Relaxed structures from a DFT study of interstitial H near the interface of amorphous HfO2 on amorphous SiO2

They can include metastable forms and reference structures, such as a clean host or a free molecule. Learned potentials proposed many of the starting structures, and made any amorphous part.

A periodic cell (HHf40O150Si35, charge +1), relaxed in r2SCAN:
226
Lattice="11 0 0 0 11 0 0 0 24.3671" pbc="T T T"
O 7.037 3.685 0.089
Si 7.998 2.369 0.187
Hf 8.04 7.344 0.154
Hf 3.322 10.76 0.211
O 1.204 3.265 0.574
O 0.826 8.729 0.62
O 7.027 1.249 0.919
Hf 4.338 7.599 0.878
O 9.305 2.786 1.104
Hf 10.598 4.6 1.149
O 6.249 8.02 1.213
O 1.656 0.257 1.294
O 9.043 8.711 1.405
Hf 7.254 10.076 1.44
Hf 10.822 10.412 1.419
O 8.724 5.827 1.515
O 3.99 0.898 1.869
O 3.464 9.282 1.86
O 8.984 0.121 2.039
Hf 2.233 2.099 2.064
O 0.656 5.848 2.291
O 4.157 3.389 2.518
O 3.448 6.71 2.462
Hf 5.644 1.965 2.682
O 0.137 1.348 2.916
O 5.838 10.791 2.905
O 7.374 3.001 2.994
O 0.189 9.126 3.032
Hf 9.225 1.864 3.127
Hf 7.915 4.959 3.221
Hf 1.626 7.618 3.199
O 9.815 4.096 3.255
O 7.511 9.088 3.275
O 1.492 3.426 3.419
Hf 9.331 8.265 3.408
Hf 3.705 10.452 3.484
O 5.997 5.504 3.636
Hf 4.026 5.105 3.66
O 2.535 1.003 3.923
Hf 0.393 4.962 4.337
O 8.133 0.557 4.438
O 8.35 6.654 4.352
O 10.912 7.078 4.402
O 2.758 8.747 4.449
O 5.353 1.694 4.618
O 2.197 5.972 4.58
Hf 6.665 10.094 4.748
Hf 1.13 1.954 5.013
O 9.999 2.256 5.195
O 4.689 10.179 5.192
O 3.901 3.904 5.314
O 9.269 9.094 5.319
O 7.647 4.412 5.477
O 6.175 8.192 5.466
O 4.494 6.313 5.554
Hf 6.561 6.224 5.702
O 0.322 0.124 5.763
O 1.291 3.861 5.828
O 10.171 5.255 6.046
Hf 9.275 0.249 6.074
Hf 4.129 8.38 6.11
Hf 9.863 7.262 6.218
Hf 4.468 2.225 6.33
O 2.459 1.653 6.619
Hf 9.069 3.558 6.598
Hf 2.771 5.167 6.569
O 7.28 10.459 6.806
O 8.291 1.735 7.081
O 8.063 6.832 7.065
O 0.495 8.009 7.123
H 7.099 9.606 7.24
O 2.807 9.748 7.338
Hf 0.845 10.04 7.346
O 3.187 7.033 7.448
O 4.95 0.592 7.521
O 5.922 2.954 7.597
O 9.784 10.309 7.803
O 3.437 3.714 7.935
O 5.134 8.78 7.873
O 10.983 3.034 7.997
O 1.279 5.494 8.023
O 5.851 5.8 8.06
Hf 6.743 1.125 8.337
Hf 1.843 2.269 8.498
O 8.774 4.228 8.498
O 0.883 0.496 8.741
Hf 1.714 7.386 8.808
Hf 4.059 10.361 8.935
Hf 7.814 6.066 8.953
Hf 5.108 4.069 9.237
Hf 10.834 4.63 9.217
O 9.818 6.502 9.221
Hf 4.929 7.394 9.322
O 3.361 1.295 9.479
O 0.471 8.946 9.531
O 3.22 8.514 9.639
O 6.136 10.487 9.591
O 8.473 1.237 9.66
O 6.971 7.657 9.768
Hf 10.067 10.892 9.767
O 3.802 5.817 9.908
O 6.004 2.252 10.032
O 6.865 4.7 10.219
O 1.395 3.539 10.257
O 1.088 6.277 10.498
Hf 7.995 3.016 10.625
O 9.085 9.31 10.641
O 9.865 3.76 10.911
Hf 10.431 7.707 10.866
O 4.005 3.66 11.001
Hf 7.075 9.377 11.019
O 10.832 0.92 11.208
O 3.917 10.595 11.237
O 5.148 8.34 11.269
Hf 4.178 1.682 11.395
Hf 2.606 5.084 11.462
Hf 0.287 2.652 11.914
O 8.983 6.672 11.855
O 7.391 10.94 12.144
Si 4.202 9.314 12.187
O 2.376 1.907 12.334
O 7.849 2.494 12.471
O 0.368 7.936 12.548
O 5.441 1.571 12.878
O 1.078 4.377 12.968
O 3.514 5.935 12.988
O 7.286 8.231 12.971
O 2.948 8.713 13.001
Si 7.011 1.217 13.051
Si 8.417 7.066 13.298
O 5.253 9.757 13.377
O 0.346 1.958 13.795
Si 1.867 1.456 13.851
O 2.001 10.884 13.982
O 7.733 5.864 14.124
Si 0.082 7.644 14.104
Si 6.189 8.689 14.149
O 9.689 4.194 14.243
O 9.476 7.806 14.282
Si 0.283 4.602 14.426
Si 4.347 6.06 14.365
O 5.385 7.328 14.404
Si 2.328 9.376 14.364
O 7.435 0.93 14.581
O 5.089 4.629 14.585
O 0.476 6.185 14.631
O 2.83 2.199 14.888
O 0.984 8.692 14.922
Si 8.432 4.779 15.121
O 7.068 9.401 15.301
O 3.419 9.327 15.55
O 7.25 3.826 15.723
O 3.489 6.311 15.733
O 0.737 3.925 15.818
Si 7.68 10.873 15.759
Si 5.631 3.928 15.954
O 4.975 2.472 16.266
O 9.231 10.932 16.254
Si 3.422 2.028 16.384
O 9.154 5.482 16.383
O 0.325 1.471 16.85
O 3.108 0.539 16.895
Si 3.374 9.965 17.036
O 6.855 0.299 17.07
Si 0.919 2.983 17.119
O 5.095 4.846 17.198
Si 4.218 6.225 17.191
O 2.523 2.955 17.367
O 5.33 7.375 17.443
Si 10.03 0.687 17.46
O 4.785 9.857 17.726
Si 8.959 5.75 17.959
O 2.374 9.104 17.966
O 9.165 1.839 18.239
O 7.65 6.598 18.19
Si 6.18 10.401 18.21
O 3.102 6.504 18.332
O 0.179 3.506 18.47
O 10.231 6.568 18.506
Si 6.458 7.546 18.592
O 7.023 9.066 18.578
O 10.402 10.614 18.622
O 8.727 4.37 18.757
Si 2.609 7.9 19.037
Si 9.704 3.136 19.062
O 5.969 0.306 19.509
O 1.233 7.627 19.775
Si 10.69 7.244 19.891
O 5.92 7.114 20.063
Si 9.893 10.216 20.114
O 3.668 8.388 20.181
O 9.872 8.606 20.231
O 8.417 10.788 20.422
Si 7.019 0.538 20.693
O 9.684 2.9 20.68
O 7.209 2.123 20.826
O 10.489 6.173 21.101
Si 4.732 7.551 21.075
O 10.882 10.888 21.215
Si 8.374 2.881 21.641
O 3.942 6.275 21.686
O 7.822 4.347 22.031
O 6.339 10.977 22.038
O 5.411 8.487 22.241
O 0.97 1.87 22.616
Si 0.403 0.334 22.667
O 5.199 4.218 22.674
Si 10.656 6.57 22.664
O 1.017 7.508 22.663
O 2.586 4.112 22.771
Si 3.872 5.141 22.858
Si 6.142 9.721 22.997
O 1.709 10.288 22.989
O 8.572 2.068 23.052
O 9.407 7.433 23.148
Si 6.683 4.627 23.161
Si 1.966 2.805 23.509
O 6.752 6.156 23.597
Si 1.582 8.681 23.581
O 10.762 5.32 23.706
O 3.188 8.623 23.841
O 7.515 9.331 23.775
O 10.435 0.04 23.903
O 3.094 1.798 24.105
O 3.913 5.921 24.267
O 5.28 10.254 24.291

A periodic cell (HHf40O150Si35, charge +1), relaxed in r2SCAN:
226
Lattice="11 0 0 0 11 0 0 0 24.3671" pbc="T T T"
O 7.032 3.689 0.076
Hf 8.047 7.351 0.148
Si 7.984 2.369 0.176
Hf 3.322 10.752 0.211
O 1.21 3.256 0.564
O 0.824 8.709 0.58
O 7.017 1.258 0.933
Hf 4.351 7.593 0.885
O 9.306 2.792 1.07
Hf 10.605 4.608 1.124
O 6.26 8.015 1.236
O 1.642 0.256 1.27
O 9.048 8.712 1.406
Hf 10.82 10.384 1.365
O 8.73 5.826 1.496
Hf 7.254 10.074 1.474
O 3.988 0.883 1.872
O 3.438 9.264 1.867
O 9.01 0.135 1.973
Hf 2.236 2.086 2.058
O 0.685 5.84 2.26
O 4.177 3.374 2.523
O 3.469 6.695 2.464
Hf 5.659 1.949 2.69
O 0.159 1.369 2.928
O 5.827 10.778 2.929
O 7.375 3.022 2.981
O 0.211 9.137 3.005
Hf 9.241 1.884 3.068
O 9.829 4.106 3.216
Hf 7.923 4.972 3.213
Hf 1.641 7.623 3.174
O 7.546 9.137 3.31
O 1.524 3.426 3.409
Hf 9.344 8.294 3.408
Hf 3.721 10.441 3.488
O 6.005 5.506 3.648
Hf 4.035 5.086 3.664
O 2.537 0.982 3.927
O 8.156 0.597 4.345
Hf 0.417 4.953 4.296
O 8.374 6.666 4.347
O 10.934 7.078 4.36
O 2.76 8.73 4.451
O 5.367 1.675 4.63
O 2.209 5.958 4.573
Hf 6.65 10.088 4.845
Hf 1.111 1.931 4.996
O 9.986 2.289 5.161
O 4.665 10.172 5.228
O 3.895 3.876 5.319
O 9.294 9.097 5.329
O 6.144 8.164 5.442
O 7.668 4.425 5.471
O 4.492 6.275 5.572
Hf 6.555 6.208 5.71
O 0.258 0.134 5.81
O 1.288 3.838 5.812
Hf 9.187 0.359 6.002
O 10.211 5.255 6.005
Hf 4.12 8.345 6.1
Hf 9.854 7.239 6.157
Hf 4.449 2.188 6.321
O 2.422 1.619 6.62
Hf 9.11 3.599 6.594
Hf 2.751 5.14 6.562
O 7.304 10.639 6.692
O 8.081 6.827 7.062
O 0.438 8.001 7.129
O 8.407 1.803 7.168
Hf 0.813 10.009 7.347
O 3.124 7.025 7.406
O 2.733 9.74 7.37
O 4.892 0.567 7.553
O 5.925 2.892 7.562
H 8.88 9.531 7.8
O 9.598 10.178 7.83
O 3.416 3.668 7.934
O 5.066 8.74 7.878
O 10.981 3.079 7.987
O 1.268 5.479 8.038
O 5.854 5.782 8.036
Hf 6.765 1.005 8.233
Hf 1.807 2.261 8.47
O 8.785 4.251 8.496
O 0.648 0.533 8.662
Hf 1.693 7.376 8.796
Hf 7.808 6.053 8.942
Hf 4.049 10.322 8.952
Hf 5.111 4.019 9.205
Hf 10.82 4.633 9.247
O 9.806 6.501 9.259
Hf 4.924 7.366 9.327
O 3.222 1.208 9.492
O 0.45 8.969 9.519
O 6.129 10.448 9.584
O 8.454 1.181 9.674
O 3.2 8.467 9.654
O 6.961 7.63 9.782
O 3.797 5.785 9.881
Hf 10.059 10.916 9.877
O 5.956 2.209 10.013
O 6.849 4.668 10.194
O 1.373 3.526 10.27
O 1.085 6.278 10.511
Hf 7.948 2.97 10.604
O 9.063 9.283 10.634
O 9.834 3.699 10.908
Hf 10.432 7.704 10.882
O 3.988 3.63 10.966
Hf 7.053 9.356 11.025
O 3.919 10.563 11.235
O 10.826 0.866 11.321
O 5.136 8.307 11.277
Hf 4.164 1.657 11.366
Hf 2.611 5.067 11.442
Hf 0.282 2.658 11.937
O 9.011 6.661 11.891
O 7.386 10.925 12.143
Si 4.197 9.288 12.193
O 2.37 1.901 12.335
O 7.796 2.485 12.458
O 0.358 7.979 12.564
O 5.402 1.535 12.867
Si 6.976 1.198 13.044
O 1.067 4.373 12.962
O 3.521 5.909 12.974
O 7.289 8.217 12.98
O 2.945 8.698 13.017
Si 8.427 7.063 13.324
O 5.256 9.739 13.371
O 0.357 1.971 13.818
Si 1.874 1.452 13.856
O 1.995 10.878 13.983
O 7.738 5.862 14.145
Si 0.081 7.657 14.117
O 9.688 4.182 14.242
Si 6.187 8.674 14.154
O 9.476 7.815 14.31
Si 0.28 4.601 14.426
Si 4.345 6.042 14.357
O 5.38 7.314 14.399
Si 2.331 9.373 14.377
O 7.397 0.925 14.577
O 5.091 4.614 14.584
O 0.471 6.186 14.613
O 2.843 2.189 14.89
O 0.993 8.687 14.947
Si 8.435 4.765 15.128
O 7.059 9.395 15.306
O 3.431 9.334 15.555
O 7.25 3.815 15.728
O 3.483 6.298 15.722
O 0.744 3.937 15.819
Si 7.665 10.873 15.756
Si 5.632 3.92 15.957
O 9.22 10.95 16.233
O 4.978 2.466 16.278
Si 3.424 2.025 16.391
O 9.168 5.455 16.389
O 0.321 1.479 16.84
O 3.106 0.538 16.907
Si 3.376 9.965 17.044
O 6.85 0.293 17.076
Si 0.918 2.988 17.116
O 5.095 4.846 17.195
Si 4.213 6.222 17.181
Si 10.022 0.696 17.444
O 2.522 2.955 17.367
O 5.32 7.377 17.43
O 4.781 9.855 17.746
Si 8.955 5.744 17.958
O 2.37 9.1 17.962
O 9.162 1.846 18.23
O 7.633 6.581 18.162
Si 6.183 10.392 18.218
O 3.099 6.499 18.323
O 0.178 3.508 18.468
O 10.217 6.58 18.495
Si 6.453 7.539 18.578
O 7.029 9.055 18.567
O 10.388 10.611 18.595
O 8.729 4.374 18.774
Si 2.608 7.894 19.032
Si 9.705 3.135 19.063
O 5.976 0.287 19.524
O 1.231 7.617 19.765
Si 10.685 7.249 19.88
O 5.917 7.111 20.051
Si 9.902 10.222 20.098
O 3.665 8.385 20.176
O 9.876 8.614 20.223
O 8.431 10.796 20.43
Si 7.028 0.538 20.702
O 9.688 2.888 20.68
O 7.209 2.127 20.812
O 10.476 6.176 21.087
Si 4.736 7.556 21.07
O 10.919 10.894 21.172
Si 8.373 2.877 21.634
O 3.945 6.285 21.688
O 7.834 4.348 22.025
O 6.356 10.988 22.056
O 5.422 8.499 22.226
Si 0.431 0.328 22.631
O 0.997 1.865 22.598
Si 10.664 6.573 22.647
O 1.034 7.5 22.629
O 5.21 4.227 22.652
O 2.6 4.111 22.771
Si 3.883 5.144 22.854
O 8.552 2.053 23.043
Si 6.148 9.725 23.004
O 1.733 10.278 22.964
Si 6.691 4.635 23.149
O 9.426 7.441 23.151
Si 1.981 2.8 23.503
O 6.763 6.165 23.582
Si 1.6 8.669 23.551
O 10.775 5.317 23.679
O 3.2 8.611 23.839
O 7.515 9.33 23.788
O 10.449 0.023 23.851
O 3.108 1.792 24.104
O 3.933 5.918 24.267
O 5.278 10.242 24.298

A periodic cell (HHf40O150Si35, charge -1), relaxed in r2SCAN:
226
Lattice="11 0 0 0 11 0 0 0 24.3671" pbc="T T T"
O 7.075 3.653 0.081
Si 8.065 2.356 0.198
Hf 8.075 7.344 0.164
Hf 3.276 10.732 0.327
O 0.84 8.634 0.447
O 1.205 3.276 0.558
O 7.12 1.202 0.92
Hf 4.381 7.603 0.971
O 9.378 2.8 1.075
Hf 10.614 4.672 1.157
Hf 10.817 10.239 1.176
O 1.528 0.301 1.292
O 6.308 8.031 1.262
O 8.746 5.769 1.383
O 9.113 8.713 1.389
Hf 7.351 10.081 1.534
O 3.972 0.835 1.92
O 3.38 9.249 1.946
O 9.202 0.172 1.99
Hf 2.285 2.178 2.1
O 0.607 6.011 2.28
O 4.295 3.297 2.371
O 3.437 6.692 2.478
Hf 5.737 1.888 2.664
O 7.463 2.958 2.925
O 0.304 9.147 2.909
O 5.864 10.743 2.926
O 0.348 1.828 3.082
Hf 9.326 1.916 3.126
O 1.958 3.884 3.211
O 9.88 4.177 3.22
Hf 7.852 4.943 3.161
Hf 1.726 7.688 3.225
O 7.711 9.21 3.331
Hf 3.873 4.918 3.542
O 5.925 5.522 3.456
Hf 9.489 8.342 3.454
Hf 3.747 10.485 3.599
O 2.602 1.111 3.975
O 8.414 6.706 4.136
O 8.217 0.594 4.35
Hf 0.441 5.084 4.293
O 0.002 7.148 4.487
O 2.633 8.925 4.534
O 5.41 1.774 4.58
O 5.461 8.221 4.579
O 2.288 6.088 4.651
Hf 6.644 9.965 4.888
Hf 1.109 1.971 5.076
O 9.963 2.345 5.202
O 7.6 4.511 5.244
O 3.945 3.95 5.309
Hf 6.542 6.63 5.317
O 4.666 10.354 5.349
O 9.519 9.109 5.357
O 0.302 0.215 5.745
O 1.317 3.904 5.711
H 7.321 8.365 5.736
O 4.664 6.3 5.921
O 10.177 5.292 5.988
Hf 9.194 0.382 6.082
Hf 3.984 8.4 6.105
Hf 4.488 2.221 6.286
Hf 9.817 7.279 6.292
Hf 8.932 3.696 6.45
O 2.487 1.696 6.635
Hf 2.813 5.209 6.605
O 7.309 10.643 6.694
O 7.935 6.627 6.995
O 8.355 1.866 7.144
Hf 0.802 10.008 7.235
O 0.413 7.986 7.253
O 2.772 9.828 7.288
O 2.99 7.108 7.408
O 4.914 0.634 7.551
O 5.97 2.898 7.566
O 5.083 8.697 7.795
O 9.8 10.345 7.797
O 0.044 2.998 7.995
O 3.449 3.719 7.954
O 1.258 5.469 8.05
Hf 6.805 0.949 8.214
O 8.803 4.266 8.378
Hf 1.83 2.243 8.506
O 5.616 5.744 8.469
O 0.957 0.396 8.711
Hf 7.697 5.986 8.92
Hf 3.997 10.424 8.903
Hf 1.703 7.338 8.96
Hf 5.157 3.894 9.201
Hf 10.776 4.614 9.173
O 9.679 6.504 9.21
Hf 4.86 7.448 9.361
O 3.358 1.327 9.534
O 6.065 10.394 9.546
O 3.165 8.666 9.607
O 8.436 1.041 9.655
O 0.399 8.88 9.675
O 6.915 7.607 9.816
Hf 10.138 10.744 9.758
O 3.351 6.164 10.003
O 5.976 2.129 10.079
O 6.96 4.501 10.189
O 1.378 3.523 10.281
O 0.833 6.155 10.542
Hf 7.995 2.811 10.618
O 9.026 9.271 10.693
O 9.818 3.678 10.856
O 3.999 3.755 10.949
Hf 10.294 7.607 10.897
Hf 7.023 9.364 10.975
O 10.819 0.915 11.153
O 5.088 8.372 11.331
O 3.918 10.669 11.321
Hf 4.185 1.74 11.411
Hf 2.5 5.093 11.453
Hf 0.258 2.639 11.874
O 8.882 6.605 11.956
Si 4.161 9.367 12.235
O 7.221 10.897 12.179
O 2.365 1.955 12.357
O 7.859 2.405 12.5
O 0.303 7.873 12.562
O 5.393 1.652 12.956
O 0.963 4.382 12.978
O 3.415 5.901 13.037
O 7.207 8.229 13.022
O 2.883 8.737 13.006
Si 6.937 1.195 13.083
Si 8.333 7.072 13.372
O 5.153 9.768 13.492
Si 1.828 1.474 13.846
O 0.301 1.942 13.776
O 1.972 10.903 14.02
Si 0.015 7.634 14.116
O 7.654 5.896 14.246
Si 6.109 8.679 14.188
O 9.6 4.182 14.271
O 9.412 7.829 14.324
Si 0.195 4.6 14.426
Si 4.265 6.043 14.388
O 5.299 7.315 14.44
Si 2.268 9.382 14.373
O 7.358 0.898 14.616
O 5.029 4.62 14.622
O 0.38 6.178 14.684
O 2.774 2.206 14.914
O 0.921 8.695 14.92
Si 8.367 4.765 15.167
O 6.999 9.37 15.36
O 3.342 9.307 15.583
O 7.191 3.801 15.763
O 0.679 3.913 15.809
O 3.426 6.284 15.778
Si 7.631 10.841 15.777
Si 5.575 3.915 15.98
O 9.197 10.921 16.224
O 4.924 2.458 16.303
Si 3.369 2.019 16.398
O 9.12 5.42 16.436
O 0.288 1.464 16.836
O 3.063 0.531 16.923
O 6.864 0.284 17.122
Si 0.872 2.98 17.103
Si 3.345 9.959 17.057
O 5.056 4.833 17.235
Si 4.179 6.211 17.217
Si 9.991 0.674 17.429
O 2.472 2.951 17.38
O 5.286 7.371 17.459
O 4.769 9.874 17.734
Si 8.914 5.718 17.997
O 2.371 9.102 18.017
O 9.141 1.822 18.233
O 7.592 6.554 18.204
Si 6.169 10.382 18.244
O 3.086 6.489 18.379
O 0.139 3.503 18.457
O 10.174 6.565 18.517
Si 6.417 7.522 18.607
O 6.998 9.035 18.597
O 10.358 10.574 18.562
O 8.692 4.348 18.817
Si 9.682 3.111 19.07
Si 2.596 7.888 19.077
O 5.982 0.262 19.563
O 1.197 7.608 19.759
Si 10.656 7.238 19.895
O 5.883 7.094 20.076
Si 9.92 10.218 20.085
O 3.637 8.372 20.237
O 9.861 8.612 20.232
O 8.462 10.805 20.455
Si 7.046 0.526 20.733
O 9.707 2.856 20.681
O 7.229 2.117 20.827
O 10.445 6.169 21.097
Si 4.734 7.557 21.124
O 0.016 10.898 21.072
Si 8.402 2.859 21.652
O 3.959 6.285 21.755
O 7.867 4.331 22.032
O 6.381 10.996 22.091
O 5.452 8.518 22.231
O 1.088 7.48 22.528
Si 0.507 0.305 22.554
O 1.066 1.843 22.578
O 5.249 4.222 22.678
Si 10.693 6.582 22.652
O 2.651 4.098 22.816
Si 3.926 5.137 22.92
O 1.799 10.251 22.912
O 8.607 2.042 23.051
Si 6.141 9.744 23.053
Si 6.735 4.621 23.171
O 9.47 7.471 23.164
Si 1.998 2.791 23.542
Si 1.679 8.628 23.464
O 6.806 6.159 23.567
O 10.836 5.34 23.678
O 10.453 10.956 23.693
O 7.515 9.354 23.825
O 3.245 8.568 23.868
O 3.107 1.783 24.174
O 4.009 5.913 24.329
O 5.222 10.255 24.298

A periodic cell (HHf40O150Si35, charge -1), relaxed in r2SCAN:
226
Lattice="11 0 0 0 11 0 0 0 24.3671" pbc="T T T"
O 7.016 3.689 0.056
Si 7.963 2.364 0.181
Hf 8.043 7.351 0.178
Hf 3.321 10.784 0.191
O 1.241 3.235 0.561
O 0.797 8.739 0.586
O 6.984 1.255 0.911
Hf 4.322 7.614 0.895
O 9.289 2.784 1.062
Hf 10.591 4.594 1.145
O 1.632 0.288 1.214
O 6.241 8.012 1.241
O 8.729 5.786 1.446
O 9.007 8.697 1.448
Hf 10.809 10.428 1.413
Hf 7.236 10.078 1.508
O 3.456 9.294 1.838
O 3.945 0.914 1.858
O 8.969 0.142 1.972
Hf 2.179 2.083 2.114
O 0.664 5.817 2.267
O 3.417 6.707 2.443
O 4.116 3.377 2.535
Hf 5.616 1.958 2.704
O 0.11 1.298 2.867
O 7.338 3.022 2.93
O 5.785 10.799 2.917
O 0.202 9.139 3.007
Hf 9.211 1.885 3.099
O 9.793 4.107 3.221
Hf 7.889 4.969 3.186
Hf 1.582 7.594 3.205
O 1.429 3.386 3.441
O 7.529 9.191 3.363
Hf 9.326 8.316 3.472
Hf 3.685 10.435 3.487
O 5.965 5.524 3.571
Hf 4.004 5.112 3.657
O 2.493 0.971 3.929
O 8.291 6.69 4.28
O 8.133 0.645 4.353
Hf 0.372 4.938 4.366
O 10.885 7.059 4.361
O 2.759 8.723 4.412
O 5.363 1.681 4.643
O 2.174 5.943 4.57
Hf 6.61 10.173 4.873
Hf 1.116 1.904 5.087
O 10 2.324 5.17
O 4.613 10.199 5.229
O 3.914 3.894 5.304
O 9.375 9.139 5.338
O 7.62 4.43 5.376
O 4.464 6.321 5.508
O 6.113 8.223 5.458
Hf 6.551 6.275 5.633
O 0.295 0.134 5.833
O 1.307 3.839 5.843
Hf 9.209 0.386 6.064
O 10.207 5.25 6.072
Hf 4.061 8.382 6.124
Hf 9.902 7.324 6.291
Hf 4.471 2.23 6.368
O 2.469 1.648 6.64
Hf 9.022 3.643 6.561
Hf 2.787 5.131 6.574
O 7.299 10.659 6.692
O 0.821 7.79 6.932
O 8.051 6.716 7.007
O 8.313 1.87 7.112
O 2.66 9.686 7.368
Hf 0.589 9.827 7.387
O 4.901 0.576 7.528
O 3.346 6.94 7.544
O 5.94 2.91 7.61
H 9.833 8.591 7.625
O 3.465 3.69 7.923
O 5.052 8.829 7.873
O 9.73 10.697 7.884
O 10.993 2.979 8.035
O 1.339 5.418 8.062
O 5.84 5.782 8.062
Hf 6.775 0.992 8.239
Hf 1.808 2.166 8.513
O 8.777 4.221 8.5
O 0.955 0.378 8.799
Hf 1.775 7.33 8.768
Hf 7.803 6.056 8.91
Hf 3.936 10.347 8.894
Hf 5.113 4.041 9.233
Hf 10.845 4.597 9.212
O 9.822 6.455 9.21
Hf 4.923 7.395 9.276
O 0.446 8.865 9.414
O 3.384 1.315 9.493
O 6.115 10.483 9.598
O 8.433 1.234 9.699
O 6.969 7.653 9.736
O 3.209 8.493 9.686
Hf 10.057 10.958 9.819
O 3.812 5.825 9.945
O 5.981 2.253 10.067
O 6.861 4.705 10.207
O 1.401 3.53 10.289
O 1.086 6.262 10.491
Hf 7.969 3.01 10.594
O 9.112 9.315 10.623
Hf 10.428 7.678 10.803
O 9.856 3.762 10.918
Hf 7.075 9.377 10.949
O 4.011 3.663 11.015
O 3.889 10.599 11.244
O 10.851 0.959 11.264
O 5.165 8.347 11.269
Hf 4.229 1.681 11.367
Hf 2.622 5.086 11.44
O 8.976 6.668 11.826
Hf 0.292 2.7 11.928
Si 4.2 9.314 12.166
O 7.388 10.895 12.166
O 2.407 1.936 12.337
O 7.857 2.474 12.455
O 0.358 7.911 12.509
O 5.452 1.552 12.9
Si 7.023 1.199 13.035
O 1.081 4.403 13.004
O 3.515 5.933 13.003
O 7.272 8.218 12.953
O 2.937 8.711 12.983
Si 8.409 7.065 13.262
O 5.219 9.746 13.396
Si 1.899 1.483 13.834
O 0.38 1.986 13.822
O 2.038 10.91 13.993
O 7.737 5.854 14.096
Si 0.072 7.648 14.065
Si 6.187 8.686 14.125
O 9.7 4.195 14.283
O 9.466 7.805 14.251
Si 2.321 9.385 14.335
Si 0.294 4.62 14.449
Si 4.351 6.06 14.365
O 5.396 7.321 14.425
O 7.457 0.937 14.578
O 5.094 4.628 14.601
O 0.463 6.208 14.659
O 2.851 2.218 14.897
O 0.957 8.723 14.872
Si 8.431 4.798 15.118
O 7.072 9.399 15.283
O 3.388 9.3 15.547
O 7.259 3.84 15.739
O 3.499 6.304 15.746
Si 7.689 10.865 15.738
O 0.745 3.955 15.857
Si 5.64 3.927 15.962
O 9.241 10.92 16.243
O 4.994 2.468 16.285
Si 3.438 2.025 16.383
O 9.12 5.54 16.379
O 0.336 1.468 16.844
O 3.131 0.532 16.891
Si 3.376 9.955 17.019
O 6.873 0.283 17.064
Si 0.933 2.977 17.126
O 5.098 4.835 17.216
Si 4.235 6.222 17.195
Si 10.039 0.678 17.443
O 2.537 2.939 17.381
O 5.367 7.352 17.442
O 4.798 9.831 17.69
Si 8.972 5.753 17.964
O 2.379 9.117 17.976
O 9.174 1.827 18.226
Si 6.184 10.386 18.195
O 3.125 6.521 18.34
O 7.674 6.59 18.279
O 0.2 3.475 18.492
O 10.255 6.557 18.505
Si 6.465 7.538 18.615
O 7.028 9.057 18.58
O 10.412 10.604 18.603
O 8.751 4.353 18.726
Si 2.619 7.912 19.045
Si 9.713 3.117 19.06
O 5.956 0.284 19.497
O 1.241 7.624 19.773
Si 10.698 7.242 19.895
O 5.9 7.118 20.076
Si 9.896 10.219 20.099
O 3.669 8.413 20.188
O 9.878 8.607 20.214
O 8.413 10.784 20.385
Si 7.013 0.524 20.68
O 9.666 2.887 20.675
O 7.197 2.112 20.792
O 10.483 6.177 21.101
Si 4.721 7.567 21.094
O 10.877 10.904 21.19
Si 8.349 2.871 21.632
O 3.912 6.295 21.682
O 7.806 4.344 21.999
O 6.354 10.962 22.029
O 5.415 8.497 22.244
O 0.953 1.875 22.601
O 5.196 4.248 22.636
O 1.017 7.51 22.643
Si 0.398 0.334 22.656
Si 10.66 6.567 22.672
O 2.585 4.115 22.758
Si 3.861 5.152 22.855
O 1.7 10.283 22.948
O 8.524 2.051 23.035
Si 6.152 9.723 23.017
Si 6.679 4.647 23.142
O 9.412 7.427 23.161
Si 1.988 2.784 23.489
O 6.761 6.175 23.569
Si 1.576 8.689 23.566
O 10.784 5.305 23.686
O 3.18 8.623 23.826
O 7.515 9.331 23.795
O 10.417 0.028 23.871
O 3.149 1.755 23.954
O 3.918 5.931 24.259
O 5.274 10.252 24.288
